Relaxed point defects in ScGaO3 (P63cm)

Each is one defect in a periodic cell, named by the atoms that it adds and removes. Nearby atoms may have rearranged, and its site needn't be the most stable one. Unless it was free, the lattice is the bulk crystal's, which may come from another functional.

Ga in place of one O atom (Ga19O53Sc18, charge +4, atomic moments summing to 0.7 μB), loosely relaxed in r2SCAN:
90
Lattice="8.579 4.9531 0 0 9.9061 0 0 0 11.5071" pbc="T T T"
Sc 2.883 1.684 0.136
Sc 2.883 4.953 0.078
Sc 2.883 8.223 0.132
Sc 0.017 3.296 0.477
Sc 0.018 6.609 0.478
Sc 5.74 6.597 0.471
Sc 5.74 13.215 0.47
O 1.801 9.905 0.879
O 4.745 8.386 1.18
O 7.477 9.906 1.24
O 4.745 11.426 1.18
O 2.071 3.297 1.28
O 4.641 4.952 1.261
O 7.743 6.43 1.262
O 2.072 6.611 1.279
O 7.745 13.383 1.263
Ga 1.633 9.905 2.617
O 0.029 3.297 2.929
O 0.031 6.605 2.928
O 5.713 6.637 2.941
O 5.714 13.172 2.943
Ga 4.803 8.27 3.027
Ga 4.802 11.541 3.028
Ga 7.679 9.905 3.141
Ga 1.922 3.25 3.178
Ga 4.756 4.952 3.152
Ga 7.62 6.633 3.166
Ga 1.923 6.655 3.178
O 2.776 8.524 3.169
O 2.776 11.286 3.168
Ga 7.621 13.176 3.166
O 2.836 4.952 3.45
O 5.755 9.905 3.412
O 0.062 9.906 3.531
Ga 3.311 9.905 4.643
O 4.939 4.954 5.034
O 4.516 8.337 4.999
O 4.515 11.476 4.998
O 1.868 3.141 5.086
O 7.529 6.74 5.056
O 1.868 6.766 5.087
O 7.818 9.906 5.056
O 7.531 13.072 5.056
Sc 2.853 4.953 5.711
Sc 8.463 4.953 5.808
Sc 5.876 9.906 5.809
Sc 0.008 3.316 6.213
Sc 5.747 3.33 6.202
Sc 0.007 6.589 6.213
Sc 5.75 6.577 6.204
Sc 2.841 1.866 6.469
Sc 2.84 8.039 6.471
O 0.887 1.473 6.948
O 0.887 8.433 6.948
O 6.57 8.37 6.948
O 3.806 9.906 6.909
O 6.568 11.443 6.948
O 3.795 3.518 6.998
O 1.141 4.953 6.971
O 6.814 4.951 6.967
O 3.796 6.387 6.998
O 5.757 6.602 8.635
O 8.571 8.273 8.59
O 8.57 11.542 8.589
O 5.756 13.213 8.636
O 2.874 1.715 8.693
O 2.874 8.194 8.695
Ga 3.84 9.907 8.83
Ga 0.919 1.671 8.877
Ga 3.866 3.371 8.926
Ga 0.956 4.954 8.924
Ga 6.664 4.954 8.924
Ga 3.867 6.537 8.925
Ga 0.917 8.237 8.877
Ga 6.688 8.249 8.916
Ga 6.687 11.566 8.916
O 5.743 9.907 9.111
O 2.848 4.955 9.211
O 8.569 4.955 9.158
O 0.972 1.844 10.739
O 0.97 8.061 10.739
O 3.73 9.907 10.686
O 3.951 3.237 10.793
O 6.496 4.953 10.809
O 3.953 6.668 10.792
O 6.759 8.124 10.819
O 6.759 11.688 10.819
O 0.833 4.952 10.852
Sc 8.521 4.953 11.413
Sc 5.754 9.906 11.5

Ga in place of one O atom (Ga19O53Sc18, charge -2, atomic moments summing to 0.7 μB), loosely relaxed in r2SCAN:
90
Lattice="8.579 4.9531 0 0 9.9061 0 0 0 11.5071" pbc="T T T"
Sc 2.843 4.936 0.004
Sc 8.558 8.259 0.224
Sc 5.619 6.627 0.4
Sc 5.719 13.199 0.433
Sc 2.856 1.67 0.467
Sc 2.853 8.297 0.474
Sc 8.576 11.556 0.478
O 7.661 6.483 0.916
O 4.55 4.839 1.14
O 7.502 9.868 1.119
O 1.881 3.442 1.153
O 1.984 6.478 1.228
O 4.844 8.507 1.154
O 1.718 9.936 1.205
O 4.852 11.425 1.165
O 7.72 13.353 1.203
O 5.317 6.595 2.627
Ga 7.307 5.809 2.673
O 2.902 8.267 2.872
O 8.528 11.495 2.881
O 2.922 11.565 2.854
O 5.679 13.146 2.875
Ga 4.719 4.902 3.115
Ga 1.893 6.603 3.143
Ga 4.811 8.297 3.114
Ga 7.569 9.826 3.115
Ga 1.817 3.236 3.178
Ga 1.994 9.92 3.155
Ga 4.744 11.577 3.163
Ga 7.594 13.131 3.188
O 2.832 4.903 3.44
Ga 8.184 7.675 3.537
O 5.655 9.996 3.458
O 0.297 9.459 3.633
O 4.961 5.002 5.026
O 1.846 6.777 5.025
O 4.761 8.132 5.033
O 2.227 10.008 5.083
O 4.695 11.76 5.096
O 7.47 13.026 5.098
O 1.91 3.222 5.245
O 7.799 9.973 5.2
O 7.694 6.876 5.262
Sc 2.9 4.985 5.742
Sc 0.071 9.928 5.727
Sc 5.756 9.96 5.761
Sc 5.735 3.341 6.222
Sc 5.775 6.649 6.195
Sc 2.913 8.303 6.169
Sc 8.57 11.594 6.209
Sc 2.916 1.706 6.259
Sc 0.07 3.379 6.379
O 0.927 1.499 7.029
O 3.79 3.533 7.022
O 6.873 4.986 6.968
O 1.19 5.059 7.028
O 3.774 6.518 6.965
O 0.922 8.443 6.953
O 6.582 8.453 7.027
O 4.033 9.9 7.004
O 6.581 11.455 7.022
O 2.914 1.686 8.618
O 5.725 6.616 8.647
O 0.004 6.66 8.634
O 2.873 8.274 8.645
O 0.029 3.344 8.675
O 5.742 3.333 8.657
Ga 1.001 1.653 8.88
Ga 3.846 3.335 8.906
Ga 0.987 5.027 8.894
Ga 6.678 4.975 8.879
Ga 3.826 6.632 8.881
Ga 0.982 8.273 8.877
Ga 6.651 8.294 8.88
Ga 3.822 9.93 8.897
Ga 6.683 11.601 8.909
O 2.891 4.988 9.217
O 0.008 9.906 9.186
O 5.716 9.965 9.217
O 1.085 1.774 10.73
O 0.792 5.007 10.75
O 6.69 8.138 10.728
O 3.869 3.14 10.773
O 6.474 4.924 10.755
O 3.86 6.778 10.787
O 1.056 8.104 10.776
O 3.607 9.928 10.771
O 6.79 11.729 10.786
Sc 0.007 9.876 11.418
Sc 5.71 9.948 11.478
